Relaxed surfaces of CaSi2O5 (C2/c)

Miller indices refer to the conventional cell with roughly a = 6.3 Å, b = 8.4 Å, c = 6.5 Å, beta = 113.2°. A slab's termination, or an adsorbate's site, needn't be the most stable one. Unless it was free, the lattice is the bulk crystal's, which may come from another functional.

A (100) slab with O4 beyond the crystal's formula (Ca16O84Si32), relaxed in r2SCAN+rVV10:
132
Lattice="8.3807 0 0 0 13.0784 0 0 0 28.4344" pbc="T T F"
O 5.899 11.947 7.741
O 4.754 11.52 8.005
O 0.681 1.226 8.816
O 7.708 4.501 8.824
O 0.672 7.757 8.837
O 7.643 10.963 8.764
O 2.488 12.203 9.304
O 5.9 2.416 9.372
O 2.464 5.642 9.369
O 5.886 8.901 9.378
Ca 7.038 0.279 9.534
Ca 1.318 3.481 9.532
Ca 7.048 6.746 9.518
Ca 1.353 9.998 9.541
O 3.708 3.602 9.637
O 4.644 6.857 9.615
O 4.677 0.392 9.702
O 3.684 10.074 9.666
Si 1.615 0.43 9.831
Si 6.781 3.718 9.851
Si 1.583 6.947 9.86
Si 6.75 10.202 9.873
Si 4.073 11.823 9.916
Si 4.018 5.271 10.045
Si 4.351 2.028 10.073
Si 4.326 8.513 10.059
O 2.668 1.561 10.441
O 5.696 4.836 10.422
O 5.713 11.348 10.429
O 2.663 8.049 10.462
O 7.785 3.144 11.018
O 0.569 6.367 11.011
O 7.813 9.684 10.988
O 0.592 12.91 10.977
O 3.616 11.996 11.591
O 4.766 2.268 11.7
O 3.62 5.476 11.677
O 4.758 8.724 11.68
O 6.725 0.47 12.087
O 1.661 3.727 12.124
O 6.716 6.987 12.103
O 1.654 10.264 12.091
Si 0.016 0.03 12.632
O 0.508 1.664 12.746
Si 8.374 3.298 12.674
Si 0 6.567 12.664
O 0.498 8.207 12.744
Si 0.003 9.846 12.676
Si 2.591 11.429 12.732
Si 5.81 1.613 12.796
Ca 2.758 1.686 12.838
Si 2.575 4.884 12.799
Ca 5.628 4.923 12.815
O 7.88 4.933 12.796
Si 5.807 8.138 12.799
Ca 2.754 8.228 12.826
Ca 5.607 11.508 12.794
O 7.875 11.483 12.764
O 6.727 2.845 13.333
O 1.668 6.13 13.313
O 6.714 9.394 13.298
O 1.675 12.664 13.281
O 4.82 0.974 13.908
O 3.565 4.275 13.933
O 4.822 7.517 13.926
O 3.562 10.821 13.884
O 7.751 0.269 14.526
O 7.749 6.805 14.508
O 0.625 10.047 14.502
O 0.629 3.5 14.55
O 5.857 4.928 15.136
O 2.522 8.191 15.121
O 5.845 11.477 15.101
O 2.515 1.658 15.153
Ca 6.964 2.813 15.64
Ca 1.437 6.093 15.608
Si 6.764 6.183 15.636
Si 1.616 9.437 15.635
O 4.691 9.388 15.639
Ca 6.943 9.398 15.619
Ca 1.432 12.635 15.596
Si 6.761 12.708 15.638
O 4.696 2.838 15.67
Si 1.6 2.892 15.702
O 3.692 6.115 15.691
O 3.683 12.658 15.689
Si 4.174 1.213 15.802
Si 4.187 4.475 15.758
Si 4.191 7.754 15.77
Si 4.197 11.024 15.761
O 5.846 0.773 16.347
O 2.537 4.057 16.343
O 5.855 7.335 16.331
O 2.53 10.594 16.31
O 7.805 12.053 16.735
O 0.574 2.326 16.843
O 7.813 5.597 16.755
O 0.571 8.845 16.757
O 4.758 4.637 17.447
O 3.621 7.954 17.424
O 4.786 11.178 17.416
O 3.599 1.412 17.457
O 6.858 2.973 18.005
O 1.527 6.272 17.973
O 6.875 9.485 18.012
O 1.522 12.761 17.993
Si 8.245 5.808 18.375
Si 0.172 9.05 18.389
Si 8.22 12.294 18.361
Si 0.118 2.499 18.519
Si 2.576 0.813 18.604
Si 5.821 4.119 18.562
Si 2.607 7.374 18.575
Si 5.79 10.603 18.583
O 7.894 0.851 18.732
O 0.506 4.247 18.768
O 7.927 7.465 18.82
O 0.482 10.719 18.797
Ca 5.533 0.964 18.901
Ca 2.838 4.323 18.893
Ca 5.524 7.575 18.917
Ca 2.873 10.84 18.902
O 1.702 2.118 19.13
O 6.686 5.42 19.056
O 1.727 8.68 19.065
O 6.671 11.906 19.063
O 3.509 0.017 19.619
O 3.519 6.564 19.597
O 4.863 9.821 19.61
O 4.928 3.358 19.67
O 7.817 2.801 20.429
O 6.672 2.374 20.693
